Relaxed structures: P21/c Ca3WO6(010) on Ia-3 Gd2O3(110)

2 cells of Ca3WO6(010) on 1 of Gd2O3(110), with [201] along [1-1-1]; the film is strained by −2.9% and −4.9% in the plane and +2.8% along its normal. The learned potential PET-MAD placed the film on the substrate, for up to three pairs of terminations. DFT then relaxed up to 6 Å on each side of the interface, with the rest of the substrate held and the rest of the film rigid, and the same atoms of each slab alone.

The strained slab of P21/c Ca3WO6(010) alone (42 Ca, 84 O and 14 W atoms), relaxed in r2SCAN+rVV10:
140
Lattice="9.281 0 0 -3.0936 8.7502 0 0 0 34.56" pbc="T T F"
O 0.437 1.266 6.773
O 2.719 5.969 7.253
O 5.735 7.399 7.445
O 2.728 3.049 7.474
O 5.088 4.313 7.896
Ca 0.404 3.146 8.034
W 0.339 0.14 8.138
O -0.995 8.249 8.088
W 3.269 4.571 8.345
Ca 3.649 7.724 8.329
Ca 0.533 6.672 8.351
O 7.769 0.949 8.484
Ca 6.331 2.598 8.521
Ca 3.197 1.347 8.933
O 1.388 4.794 9.016
Ca 6.349 5.87 8.984
O 0.936 1.561 9.437
O 7.925 3.642 9.621
O 3.894 5.969 9.624
O 1.731 7.963 9.68
O 3.345 3.474 10.029
O 6.148 7.965 10.025
O 5.465 1.69 10.306
O -0.754 6.11 10.308
Ca 8.129 1.309 10.804
Ca 1.895 5.731 10.993
O 3.094 0.683 11.107
O 6.183 5.041 11.091
W 4.901 0.207 11.399
Ca 1.799 2.434 11.364
W -1.273 4.597 11.372
Ca 4.888 6.753 11.462
O 0.506 4.131 11.748
Ca -1.412 7.81 11.718
O 3.613 8.51 11.69
Ca 4.859 3.383 11.773
O 7.419 3.042 12.295
O 1.249 7.444 12.374
O 0.321 1.255 12.727
O 3.393 5.654 12.766
O 4.969 1.245 13.002
O -1.218 5.62 13.002
O 2.776 3.095 13.328
O 5.87 7.47 13.328
Ca 0.238 3.403 13.936
Ca 3.331 7.778 13.936
O 5.169 4.121 14.003
O -1.018 8.496 14.003
W 0.271 0.216 14.352
Ca 6.458 2.403 14.353
W 3.364 4.591 14.352
Ca 0.271 6.778 14.353
O 7.746 0.685 14.7
O 1.559 5.06 14.7
Ca 3.397 1.405 14.767
Ca 6.491 5.78 14.767
O 0.862 1.712 15.375
O 3.955 6.088 15.375
O 7.951 3.556 15.706
O 1.764 7.931 15.706
O 3.305 3.562 15.99
O 6.399 7.938 15.99
O 5.497 1.712 16.316
O -0.69 6.088 16.316
Ca 8.039 1.403 16.925
Ca 1.852 5.778 16.925
O 3.105 0.683 16.989
O 6.199 5.058 16.989
W 4.911 0.215 17.34
Ca 1.817 2.403 17.34
W -1.276 4.59 17.34
Ca 4.911 6.778 17.34
O 0.529 4.123 17.691
O 3.623 8.498 17.691
Ca 4.879 3.402 17.757
Ca -1.308 7.777 17.757
O 7.414 3.094 18.363
O 1.226 7.47 18.363
O 0.327 1.249 18.692
O 3.42 5.624 18.692
O 4.969 1.245 18.978
O -1.218 5.62 18.978
O 2.776 3.095 19.304
O 5.87 7.47 19.304
Ca 0.238 3.403 19.912
Ca 3.331 7.778 19.912
O 5.169 4.121 19.979
O -1.018 8.496 19.979
W 0.271 0.216 20.328
Ca 6.458 2.403 20.329
W 3.364 4.591 20.328
Ca 0.271 6.778 20.329
O 7.746 0.685 20.676
Ca 3.397 1.405 20.743
O 1.559 5.06 20.676
Ca 6.491 5.78 20.743
O 0.862 1.712 21.351
O 3.955 6.088 21.351
O 7.951 3.556 21.682
O 1.764 7.931 21.682
O 3.305 3.562 21.966
O 6.399 7.938 21.966
O 5.454 1.75 22.342
O -0.734 6.125 22.342
Ca 8.135 1.381 22.919
Ca 1.947 5.756 22.919
O 3.107 0.646 22.974
O 6.201 5.021 22.974
W 4.914 0.218 23.297
Ca 1.834 2.393 23.273
W -1.273 4.594 23.297
Ca 4.928 6.768 23.273
O 0.552 4.154 23.593
O 3.646 8.529 23.593
Ca 4.754 3.501 23.815
Ca -1.434 7.877 23.815
O 7.514 3.05 24.359
O 1.327 7.425 24.359
O 0.439 1.202 24.642
O 3.532 5.577 24.642
O 4.946 1.15 25.037
O -1.241 5.525 25.037
O 2.749 3.162 25.207
O 5.843 7.537 25.207
Ca 0.423 3.314 25.705
Ca 3.516 7.689 25.705
O 5.233 4.033 26.005
O -0.954 8.408 26.005
Ca 6.473 2.277 26.134
Ca 0.285 6.653 26.134
W 0.259 0.193 26.504
W 3.352 4.568 26.504
Ca 3.143 1.499 26.575
Ca 6.236 5.874 26.575
O 7.725 0.627 26.762
O 1.538 5.002 26.762
O 0.912 1.738 27.233
O 4.006 6.113 27.233
O 3.534 3.344 27.795
O -2.653 7.719 27.795
